Relaxed structures: Pm-3m YB6(111) on Fddd Ag2SO4(001)

1 cell of YB6(111) on 1 of Ag2SO4(001), with [1-10] along [100]; the film is strained by +1.5% and −0.1% in the plane and −0.7% along its normal. The learned potential PET-MAD placed the film on the substrate, for up to three pairs of terminations. DFT then relaxed up to 6 Å on each side of the interface, with the rest of the substrate held and the rest of the film rigid, and the same atoms of each slab alone.

The interface (12 Ag, 30 B, 24 O, 6 S and 5 Y atoms), relaxed in r2SCAN+rVV10:
77
Lattice="5.7743 0 0 -2.8872 5.0776 0 0 0 43.2" pbc="T T F"
O 2.289 1.649 7.048
O 0.593 3.422 7.05
S 1.444 2.54 7.878
Ag 4.267 0.809 7.978
Ag -1.372 4.308 7.972
O 2.321 3.407 8.741
O 0.576 1.674 8.753
O 3.74 0.867 10.34
O -0.854 4.212 10.34
Ag 0.043 1.814 11.124
Ag 2.838 3.274 11.117
S 2.887 0 11.193
O 2.043 0.868 12.053
O 0.844 4.21 12.053
O -0.6 1.671 13.491
O 3.487 3.407 13.491
Ag 1.444 0.698 14.349
S -1.444 2.539 14.349
Ag 1.444 4.38 14.349
O 3.487 1.671 15.208
O -0.6 3.407 15.208
O 0.844 0.868 16.645
O 2.043 4.21 16.645
S 0 0 17.503
Ag 2.887 1.841 17.503
Ag 0 3.237 17.503
O 4.93 0.868 18.362
O -2.043 4.21 18.362
O 2.252 1.679 19.901
O 0.484 3.316 19.951
Ag 4.304 0.569 20.585
Ag -1.727 4.253 20.611
S 1.338 2.437 20.802
O 0.522 1.487 21.602
O 2.115 3.296 21.75
O 3.395 0.818 22.739
O -0.831 3.835 22.715
S -0.239 4.906 23.524
Ag 2.821 3.059 24.062
Ag -0.411 1.679 24.211
O 1.626 0.481 24.382
O 0.716 4.27 24.516
B 3.98 2.441 26.075
B 2.391 2.407 26.344
B 3.198 3.829 26.327
Y -0.006 4.793 26.628
B -0.575 1.696 26.868
B 0.223 0.198 27.04
B 1.116 1.737 27.066
B 5.036 0.769 28.379
B 0.128 2.27 28.393
B 0.999 0.754 28.483
Y 3.043 2.947 29.017
B 3.887 0.072 29.325
B 0.129 3.625 29.325
B 2.145 0.061 29.401
B 3.052 0.554 30.782
B -0.709 4.106 30.782
B 1.028 4.118 30.753
Y 0.149 1.237 31.251
B 3.035 1.91 31.692
B -1.867 3.416 31.697
B 2.169 3.421 31.697
B 2.154 2.405 33.107
B 3.918 2.403 33.107
B 3.037 3.932 33.101
Y 0.183 4.714 33.524
B 0.151 0.204 34.018
B -0.712 1.703 34.038
B 1.012 1.703 34.037
B 1.015 0.694 35.484
B 5.066 0.693 35.489
B 0.153 2.17 35.493
Y 3.044 2.99 35.617
B 0.154 3.619 36.191
B -0.652 5.003 36.186
B 0.958 5.005 36.195

The strained slab of Pm-3m YB6(111) alone (30 B and 5 Y atoms), relaxed in r2SCAN+rVV10:
35
Lattice="5.7743 0 0 -2.8872 5.0776 0 0 0 23.04" pbc="T T F"
B 2.248 2.535 6.506
B 3.868 2.539 6.506
B 3.054 3.921 6.476
Y 0.158 4.539 7.08
B 0.167 0.279 7.223
B -0.698 1.769 7.252
B 1.038 1.768 7.255
B 1.036 0.734 8.68
B 5.071 0.737 8.68
B 0.169 2.247 8.71
Y 3.058 2.898 9.254
B 2.176 0.037 9.628
B 3.928 0.044 9.629
B 0.164 3.594 9.643
B 3.049 0.548 11.051
B -0.709 4.109 11.054
B 1.032 4.115 11.052
Y 0.158 1.229 11.526
B 3.044 1.902 11.967
B -1.858 3.408 11.972
B 2.178 3.413 11.972
B 2.163 2.397 13.382
B 3.927 2.395 13.382
B 3.046 3.924 13.376
Y 0.192 4.706 13.799
B 0.16 0.197 14.293
B -0.703 1.695 14.313
B 1.021 1.696 14.312
B 1.024 0.686 15.759
B 5.074 0.685 15.764
B 0.162 2.163 15.769
Y 3.053 2.983 15.892
B 0.162 3.612 16.466
B -0.643 4.995 16.461
B 0.967 4.997 16.471
